Relaxed structures: P-31m Li2ZrF6(10-10) on Pca21 HfO2(110)

3 cells of Li2ZrF6(10-10) on 2 of HfO2(110), with [1-210] along [001]; the film is strained by +4.7% and +2.7% in the plane and −2.1% along its normal. The learned potential PET-MAD placed the film on the substrate, for up to three pairs of terminations. DFT then relaxed up to 6 Å on each side of the interface, with the rest of the substrate held and the rest of the film rigid, and the same atoms of each slab alone.

The interface (90 F, 40 Hf, 30 Li, 80 O and 15 Zr atoms), relaxed in r2SCAN+rVV10:
255
Lattice="5.0371 0 0 0 14.4806 0 0 0 51.2" pbc="T T F"
O 1.214 3.314 6.641
O 1.214 10.554 6.641
O 3.401 0.472 6.673
O 3.401 7.713 6.673
O 3.82 3.242 6.817
O 3.82 10.482 6.817
Hf 4.978 1.577 7.118
Hf 0.032 4.904 7.084
Hf 4.978 8.818 7.118
Hf 0.032 12.144 7.084
O 0.848 6.813 7.164
O 0.848 14.053 7.164
O 3.265 5.319 7.976
O 3.265 12.559 7.976
Hf 2.527 3.36 8.394
Hf 2.541 7.155 8.417
Hf 2.527 10.6 8.394
Hf 2.541 14.396 8.417
O 1.272 1.675 8.743
O 1.272 8.915 8.743
O 0.751 4.509 8.844
O 0.751 11.749 8.844
O 3.815 1.631 8.852
O 3.815 8.872 8.852
O 1.259 6.786 10.218
O 1.259 14.026 10.218
O 3.223 3.944 10.265
O 3.223 11.184 10.265
O 3.778 6.698 10.359
O 3.778 13.939 10.359
Hf 0.021 1.244 10.531
Hf 0.021 8.484 10.531
Hf 5.015 5.037 10.677
Hf 5.015 12.277 10.677
O 0.703 3.073 11.127
O 0.703 10.313 11.127
O 3.213 1.577 11.571
O 3.213 8.817 11.571
Hf 2.522 6.875 12.077
Hf 2.522 14.115 12.077
Hf 2.522 3.377 12.205
Hf 2.522 10.617 12.205
O 0.694 0.687 12.425
O 1.261 5.201 12.35
O 0.694 7.927 12.425
O 1.261 12.441 12.35
O 3.779 5.086 12.46
O 3.779 12.326 12.46
O 3.213 0.195 13.901
O 1.261 3.036 13.866
O 3.213 7.435 13.901
O 1.261 10.276 13.866
O 3.779 2.921 13.976
O 3.779 10.162 13.976
Hf 0.003 4.745 14.122
Hf 0.003 11.985 14.122
Hf 0.003 1.247 14.25
Hf 0.003 8.488 14.25
O 0.694 6.545 14.756
O 0.694 13.785 14.756
O 3.213 5.05 15.188
O 3.213 12.291 15.188
Hf 2.522 3.107 15.694
Hf 2.522 10.348 15.694
Hf 2.522 6.85 15.822
Hf 2.522 14.091 15.822
O 1.261 1.434 15.967
O 0.694 4.16 16.042
O 1.261 8.674 15.967
O 0.694 11.401 16.042
O 3.779 1.319 16.078
O 3.779 8.559 16.078
O 3.213 3.668 17.518
O 1.261 6.509 17.483
O 3.213 10.908 17.518
O 1.261 13.749 17.483
O 3.779 6.394 17.593
O 3.779 13.635 17.593
Hf 0.003 0.978 17.739
Hf 0.003 8.218 17.739
Hf 0.003 4.721 17.867
Hf 0.003 11.961 17.867
O 0.69 2.778 18.366
O 0.694 10.013 18.352
O 3.209 1.286 18.809
O 3.218 8.511 18.823
Hf 2.514 6.558 19.298
Hf 2.51 13.801 19.283
Hf 2.514 3.099 19.427
Hf 2.535 10.344 19.412
O 1.243 4.908 19.599
O 1.259 12.154 19.575
O 0.69 0.4 19.678
O 3.767 4.801 19.721
O 0.696 7.613 19.675
O 3.785 12.04 19.717
O 1.277 10.006 21.032
O 1.234 2.756 21.108
O 3.22 14.332 21.113
O 3.736 2.654 21.189
O 3.225 7.073 21.158
O 3.781 9.882 21.166
Hf 4.988 0.983 21.501
Hf 4.995 4.458 21.482
Hf 5.019 8.209 21.479
Hf 0.014 11.665 21.466
O 0.706 13.488 22.022
O 0.7 6.244 22.09
O 3.198 4.757 22.622
O 3.274 12.024 22.579
Hf 2.488 10.061 22.822
Hf 2.406 2.808 22.867
Hf 2.485 13.884 22.939
Hf 2.521 6.701 23.014
O 1.305 8.415 22.993
O 1.242 1.103 23.141
O 3.707 1.055 23.259
O 0.647 3.795 23.328
O 3.765 8.321 23.326
O 0.726 10.951 23.282
Li 0.061 9.208 24.404
Li 0.056 1.101 24.575
F 3.164 10.41 24.889
F 2.072 13.023 24.933
F 2.509 2.933 25.018
Li 0.027 4.475 24.962
F 3.603 5.801 25.039
F 1.581 7.22 25.057
F 3.807 0.504 25.742
F 1.185 0.964 26.328
F 0.918 10.292 26.354
Zr 2.464 11.606 26.398
F 4.485 3.139 26.526
F 1.14 5.249 26.549
F 4.109 7.996 26.518
F 4.221 12.503 26.579
Zr 2.638 6.655 26.664
Zr 2.869 1.906 26.769
Li 5.027 9.232 27.703
Li 4.997 13.85 27.735
F 3.257 10.312 27.765
F 1.678 12.866 27.771
Li 0.212 4.25 27.909
F 3.54 5.364 27.905
F 1.672 7.951 27.85
F 1.864 3.145 28.013
F 3.484 0.62 28.181
Li 2.523 9.159 29.243
F 0.909 0.664 29.297
F 4.283 3.081 29.276
F 0.951 5.491 29.307
F 4.207 7.858 29.29
F 0.836 10.306 29.253
F 4.235 12.715 29.319
Li 2.533 13.898 29.33
Li 2.63 4.276 29.355
F 3.451 0.621 30.688
Zr 0.046 1.851 30.689
F 1.677 3.085 30.689
F 3.451 5.448 30.688
Zr 0.046 6.678 30.689
F 1.677 7.912 30.689
F 3.451 10.275 30.688
Zr 0.046 11.505 30.689
F 1.677 12.739 30.689
F 0.867 0.622 32.076
F 4.26 3.08 32.077
Li 2.564 4.264 32.077
F 0.867 5.449 32.076
F 4.26 7.907 32.077
Li 2.564 9.091 32.077
F 0.867 10.276 32.076
F 4.26 12.734 32.077
Li 2.564 13.918 32.077
F 3.384 0.626 33.458
F 1.742 3.081 33.464
Li 0.045 4.265 33.46
F 3.384 5.453 33.458
F 1.742 7.908 33.464
Li 0.045 9.092 33.46
F 3.384 10.28 33.458
F 1.742 12.735 33.464
Li 0.045 13.919 33.46
F 0.932 0.621 34.848
Zr 2.564 1.851 34.85
F 4.195 3.085 34.85
F 0.932 5.448 34.848
Zr 2.564 6.678 34.85
F 4.195 7.912 34.85
F 0.932 10.275 34.848
Zr 2.564 11.505 34.85
F 4.195 12.739 34.85
F 3.385 0.622 36.236
F 1.742 3.08 36.238
Li 0.045 4.264 36.237
F 3.385 5.449 36.236
F 1.742 7.907 36.238
Li 0.045 9.091 36.237
F 3.385 10.276 36.236
F 1.742 12.734 36.238
Li 0.045 13.918 36.237
F 0.865 0.626 37.618
F 4.26 3.081 37.625
Li 2.563 4.265 37.62
F 0.865 5.453 37.618
F 4.26 7.908 37.625
Li 2.563 9.092 37.62
F 0.865 10.28 37.618
F 4.26 12.735 37.625
Li 2.563 13.919 37.62
F 3.451 0.621 39.009
Zr 0.046 1.851 39.01
F 1.677 3.085 39.011
F 3.451 5.448 39.009
Zr 0.046 6.678 39.01
F 1.677 7.912 39.011
F 3.451 10.275 39.009
Zr 0.046 11.505 39.01
F 1.677 12.739 39.011
F 0.872 0.615 40.394
F 4.253 3.084 40.396
Li 2.564 4.261 40.419
F 0.872 5.442 40.394
F 4.253 7.911 40.396
Li 2.564 9.088 40.419
F 0.872 10.269 40.394
F 4.253 12.738 40.396
Li 2.564 13.915 40.419
Li 0.044 4.268 41.737
Li 0.044 9.095 41.737
Li 0.044 13.921 41.737
F 3.392 0.63 41.804
F 1.733 3.071 41.806
F 3.392 5.457 41.804
F 1.733 7.897 41.806
F 3.392 10.284 41.804
F 1.733 12.724 41.806
F 0.981 0.558 43.211
Zr 2.562 1.85 43.218
F 4.141 3.143 43.214
F 0.981 5.385 43.211
Zr 2.562 6.677 43.218
F 4.141 7.97 43.214
F 0.981 10.212 43.211
Zr 2.562 11.504 43.218
F 4.141 12.797 43.214
Li 0.042 4.265 44.385
Li 0.042 9.092 44.385
Li 0.042 13.919 44.385
F 3.574 0.756 44.562
F 1.546 2.944 44.56
F 3.574 5.583 44.562
F 1.546 7.771 44.56
F 3.574 10.41 44.562
F 1.546 12.598 44.56

The strained slab of P-31m Li2ZrF6(10-10) alone (90 F, 30 Li and 15 Zr atoms), relaxed in r2SCAN+rVV10:
135
Lattice="5.0371 0 0 0 14.4806 0 0 0 33.6" pbc="T T F"
F 3.561 0.766 7.095
F 1.542 2.941 7.095
F 3.561 5.593 7.095
F 1.542 7.768 7.095
F 3.56 10.419 7.094
F 1.542 12.596 7.095
Li 0.032 4.268 7.258
Li 0.031 9.095 7.258
Li 0.029 13.925 7.258
F 0.975 0.555 8.445
Zr 2.552 1.854 8.441
F 4.129 3.152 8.444
F 0.975 5.381 8.445
Zr 2.551 6.68 8.441
F 4.128 7.979 8.444
F 0.974 10.209 8.444
Zr 2.551 11.508 8.441
F 4.128 12.806 8.444
F 3.383 0.634 9.854
F 1.722 3.073 9.855
Li 0.034 4.266 9.912
F 3.382 5.461 9.854
F 1.721 7.899 9.855
Li 0.032 9.094 9.912
F 3.382 10.287 9.854
F 1.721 12.726 9.855
Li 0.034 13.919 9.912
Li 2.553 4.267 11.227
Li 2.552 9.092 11.227
Li 2.552 13.919 11.228
F 0.864 0.622 11.254
F 4.242 3.082 11.255
F 0.864 5.449 11.254
F 4.241 7.909 11.255
F 0.863 10.276 11.254
F 4.242 12.736 11.255
F 3.44 0.621 12.638
Zr 0.035 1.852 12.639
F 1.666 3.085 12.64
F 3.44 5.448 12.638
Zr 0.035 6.679 12.639
F 1.666 7.912 12.64
F 3.44 10.275 12.638
Zr 0.035 11.506 12.639
F 1.666 12.739 12.64
F 0.856 0.623 14.026
F 4.249 3.08 14.027
Li 2.553 4.265 14.027
F 0.856 5.45 14.026
F 4.249 7.907 14.027
Li 2.553 9.091 14.027
F 0.856 10.277 14.026
F 4.249 12.734 14.027
Li 2.553 13.918 14.027
F 3.373 0.627 15.408
F 1.731 3.082 15.415
Li 0.034 4.266 15.41
F 3.373 5.454 15.408
F 1.731 7.908 15.415
Li 0.034 9.092 15.41
F 3.373 10.281 15.408
F 1.731 12.735 15.415
Li 0.034 13.919 15.41
F 0.921 0.621 16.799
Zr 2.553 1.852 16.8
F 4.184 3.085 16.8
F 0.921 5.448 16.799
Zr 2.553 6.679 16.8
F 4.184 7.912 16.8
F 0.921 10.275 16.799
Zr 2.553 11.506 16.8
F 4.184 12.739 16.8
F 3.374 0.623 18.187
F 1.731 3.08 18.188
Li 0.034 4.265 18.188
F 3.374 5.45 18.187
F 1.731 7.907 18.188
Li 0.034 9.091 18.188
F 3.374 10.277 18.187
F 1.731 12.734 18.188
Li 0.034 13.918 18.188
F 0.854 0.627 19.569
F 4.249 3.082 19.575
Li 2.552 4.266 19.571
F 0.854 5.454 19.569
F 4.249 7.908 19.575
Li 2.552 9.092 19.571
F 0.854 10.281 19.569
F 4.249 12.735 19.575
Li 2.552 13.919 19.571
F 3.44 0.621 20.96
Zr 0.035 1.852 20.961
F 1.666 3.085 20.961
F 3.44 5.448 20.96
Zr 0.035 6.679 20.961
F 1.666 7.912 20.961
F 3.44 10.275 20.96
Zr 0.035 11.506 20.961
F 1.666 12.739 20.961
F 0.861 0.616 22.344
F 4.242 3.085 22.346
F 0.861 5.443 22.344
F 4.242 7.912 22.346
F 0.861 10.27 22.344
F 4.242 12.739 22.346
Li 2.553 4.261 22.37
Li 2.553 9.088 22.37
Li 2.553 13.915 22.37
Li 0.033 4.268 23.687
Li 0.033 9.095 23.687
Li 0.033 13.922 23.687
F 3.381 0.631 23.755
F 1.722 3.071 23.756
F 3.381 5.458 23.755
F 1.722 7.898 23.756
F 3.381 10.284 23.755
F 1.722 12.725 23.756
F 0.97 0.558 25.161
Zr 2.551 1.851 25.169
F 4.13 3.144 25.165
F 0.97 5.385 25.161
Zr 2.551 6.678 25.169
F 4.13 7.97 25.165
F 0.97 10.212 25.161
Zr 2.551 11.505 25.169
F 4.13 12.797 25.165
Li 0.031 4.266 26.335
Li 0.031 9.093 26.335
Li 0.031 13.919 26.335
F 3.563 0.756 26.513
F 1.535 2.945 26.511
F 3.563 5.583 26.513
F 1.535 7.772 26.511
F 3.563 10.41 26.513
F 1.535 12.598 26.511

The interface (90 F, 40 Hf, 30 Li, 80 O and 15 Zr atoms), relaxed in r2SCAN+rVV10:
255
Lattice="5.0371 0 0 0 14.4806 0 0 0 51.84" pbc="T T F"
O 2.795 5.448 6.802
O 2.795 12.689 6.802
Hf 2.341 3.586 7.568
Hf 2.341 10.826 7.568
O 1.345 1.646 7.689
O 3.802 1.599 7.687
Hf 2.594 7.216 7.736
O 3.802 8.839 7.687
O 1.345 8.886 7.689
Hf 2.594 14.456 7.736
O 0.573 4.338 7.848
O 0.573 11.579 7.848
O 1.236 6.777 9.19
O 1.236 14.017 9.19
Hf 0.006 1.331 9.312
O 3.14 4.017 9.274
O 3.785 6.713 9.343
Hf 0.006 8.572 9.312
O 3.14 11.258 9.274
O 3.785 13.953 9.343
Hf 0.004 5.002 9.63
Hf 0.004 12.242 9.63
O 0.665 3.06 10.151
O 0.665 10.3 10.151
O 3.188 1.602 10.506
O 3.188 8.843 10.506
Hf 2.492 6.926 11.088
Hf 2.492 14.167 11.088
Hf 2.506 3.368 11.219
Hf 2.506 10.608 11.219
O 1.266 5.207 11.342
O 1.266 12.447 11.342
O 0.689 0.696 11.395
O 3.778 5.075 11.444
O 0.689 7.936 11.395
O 3.778 12.315 11.444
O 3.213 0.195 12.892
O 1.261 3.036 12.857
O 3.213 7.435 12.892
O 1.261 10.276 12.857
O 3.779 2.921 12.967
O 3.779 10.162 12.967
Hf 0.003 4.745 13.113
Hf 0.003 11.985 13.113
Hf 0.003 1.247 13.24
Hf 0.003 8.488 13.24
O 0.694 6.545 13.746
O 0.694 13.785 13.746
O 3.213 5.05 14.179
O 3.213 12.291 14.179
Hf 2.522 3.107 14.685
Hf 2.522 10.348 14.685
Hf 2.522 6.85 14.813
Hf 2.522 14.091 14.813
O 1.261 1.434 14.958
O 0.694 4.16 15.033
O 1.261 8.674 14.958
O 0.694 11.401 15.033
O 3.779 1.319 15.069
O 3.779 8.559 15.069
O 3.213 3.668 16.509
O 1.261 6.509 16.474
O 3.213 10.908 16.509
O 1.261 13.749 16.474
O 3.779 6.394 16.584
O 3.779 13.635 16.584
Hf 0.003 0.978 16.73
Hf 0.003 8.218 16.73
Hf 0.003 4.721 16.858
Hf 0.003 11.961 16.858
O 0.694 2.778 17.364
O 0.694 10.018 17.364
O 3.213 1.283 17.796
O 3.213 8.523 17.796
Hf 2.522 6.581 18.302
Hf 2.522 13.821 18.302
Hf 2.522 3.083 18.43
Hf 2.522 10.323 18.43
O 1.261 4.907 18.576
O 1.261 12.147 18.576
O 0.694 0.393 18.65
O 3.779 4.792 18.686
O 0.694 7.634 18.65
O 3.779 12.032 18.686
O 1.263 2.716 20.074
O 3.217 7.118 20.144
O 1.27 9.982 20.084
O 3.209 14.394 20.149
O 3.763 2.645 20.214
O 3.787 9.861 20.218
Hf 0.01 4.432 20.314
Hf 0.013 11.695 20.322
Hf 5.025 0.936 20.478
Hf 5.035 8.174 20.46
O 0.73 6.223 20.918
O 0.685 13.49 20.992
O 3.229 11.99 21.414
O 3.37 4.792 21.619
Hf 2.473 2.788 21.964
Hf 2.547 10.071 21.969
Hf 2.466 6.575 22.12
Hf 2.556 13.762 22.134
O 1.264 1.098 22.249
O 0.63 3.763 22.195
O 1.253 8.376 22.173
O 0.73 11.125 22.222
O 3.771 8.286 22.348
O 3.788 1.052 22.393
O 1.028 6.149 23.556
Hf 4.581 4.452 23.727
O 2.848 3.489 23.751
O 3.263 10.644 23.78
O 1.305 13.408 23.767
O 3.845 13.397 23.786
Hf 0.093 0.553 23.927
Hf 0.001 7.879 23.914
O 3.57 6.305 23.966
Hf 0.01 11.543 23.986
O 0.719 9.685 24.465
O 0.082 2.534 24.607
Li 2.149 5.796 25.214
Li 2.555 13.651 25.318
F 1.801 1.083 25.436
Li 2.379 9.801 25.363
F 0.127 4.732 25.696
F 1.048 7.266 25.803
F 3.906 8.502 25.79
F 1.025 11.902 25.844
F 4.657 14.219 26.008
Zr 0.885 2.846 26.436
F 2.441 4.197 26.451
F 3.759 11.741 26.842
F 4.154 2.162 27.078
F 1.715 9.272 27.186
F 2.018 13.766 27.22
F 3.87 6.448 27.286
Zr 0.086 7.973 27.49
Zr 0.242 12.895 27.521
Li 3.592 4.695 27.791
F 1.626 1.88 28.113
F 0.3 4.157 28.115
Li 2.833 10.469 28.141
Li 3.265 1.113 28.335
F 1.376 6.826 28.424
F 4.524 9.687 28.376
F 1.435 11.64 28.527
F 4.752 14.466 28.598
Li 0.927 5.315 29.422
F 2.658 4.574 29.585
F 4.214 7.47 29.574
F 4.173 12.143 29.551
Li 0.77 1.173 29.721
F 4.111 2.235 29.838
Li 0.689 10.586 29.839
F 2.361 14.329 29.85
F 2.315 9.513 29.854
F 1.664 2.262 31.164
Zr 3.296 3.493 31.165
F 4.927 4.726 31.165
F 1.664 7.089 31.164
Zr 3.296 8.32 31.165
F 4.927 9.553 31.165
F 1.664 11.916 31.164
Zr 3.296 13.147 31.165
F 4.927 14.38 31.165
Li 0.777 1.079 32.553
F 4.117 2.264 32.552
F 2.474 4.721 32.553
Li 0.777 5.905 32.553
F 4.117 7.09 32.552
F 2.474 9.548 32.553
Li 0.777 10.732 32.553
F 4.117 11.917 32.552
F 2.474 14.375 32.553
Li 3.295 1.08 33.936
F 1.597 2.268 33.934
F 4.992 4.722 33.94
Li 3.295 5.907 33.936
F 1.597 7.095 33.934
F 4.992 9.549 33.94
Li 3.295 10.733 33.936
F 1.597 11.922 33.934
F 4.992 14.376 33.94
F 4.183 2.262 35.324
Zr 0.778 3.493 35.326
F 2.409 4.726 35.326
F 4.183 7.089 35.324
Zr 0.778 8.32 35.326
F 2.409 9.553 35.326
F 4.183 11.916 35.324
Zr 0.778 13.147 35.326
F 2.409 14.38 35.326
Li 3.296 1.079 36.713
F 1.599 2.264 36.712
F 4.992 4.721 36.714
Li 3.296 5.905 36.713
F 1.599 7.09 36.712
F 4.992 9.548 36.714
Li 3.296 10.732 36.713
F 1.599 11.917 36.712
F 4.992 14.375 36.714
Li 0.777 1.08 38.096
F 4.116 2.268 38.094
F 2.474 4.722 38.101
Li 0.777 5.907 38.096
F 4.116 7.095 38.094
F 2.474 9.549 38.101
Li 0.777 10.733 38.096
F 4.116 11.922 38.094
F 2.474 14.376 38.101
F 1.664 2.262 39.485
Zr 3.296 3.493 39.486
F 4.927 4.726 39.487
F 1.664 7.089 39.485
Zr 3.296 8.32 39.486
F 4.927 9.553 39.487
F 1.664 11.916 39.485
Zr 3.296 13.147 39.486
F 4.927 14.38 39.487
Li 0.778 1.075 40.895
F 4.123 2.257 40.87
F 2.466 4.726 40.872
Li 0.778 5.902 40.895
F 4.123 7.084 40.87
F 2.466 9.553 40.872
Li 0.778 10.729 40.895
F 4.123 11.911 40.87
F 2.466 14.379 40.872
Li 3.294 1.082 42.212
Li 3.294 5.909 42.212
Li 3.294 10.736 42.212
F 1.606 2.272 42.28
F 4.984 4.712 42.282
F 1.606 7.099 42.28
F 4.984 9.539 42.282
F 1.606 11.925 42.28
F 4.984 14.366 42.282
F 4.232 2.199 43.687
Zr 0.775 3.492 43.694
F 2.354 4.784 43.69
F 4.232 7.026 43.687
Zr 0.775 8.319 43.694
F 2.354 9.611 43.69
F 4.232 11.853 43.687
Zr 0.775 13.145 43.694
F 2.354 14.438 43.69
Li 3.293 1.08 44.861
Li 3.293 5.907 44.861
Li 3.293 10.734 44.861
F 1.788 2.397 45.038
F 4.797 4.586 45.036
F 1.788 7.224 45.038
F 4.797 9.413 45.036
F 1.788 12.051 45.038
F 4.797 14.239 45.036
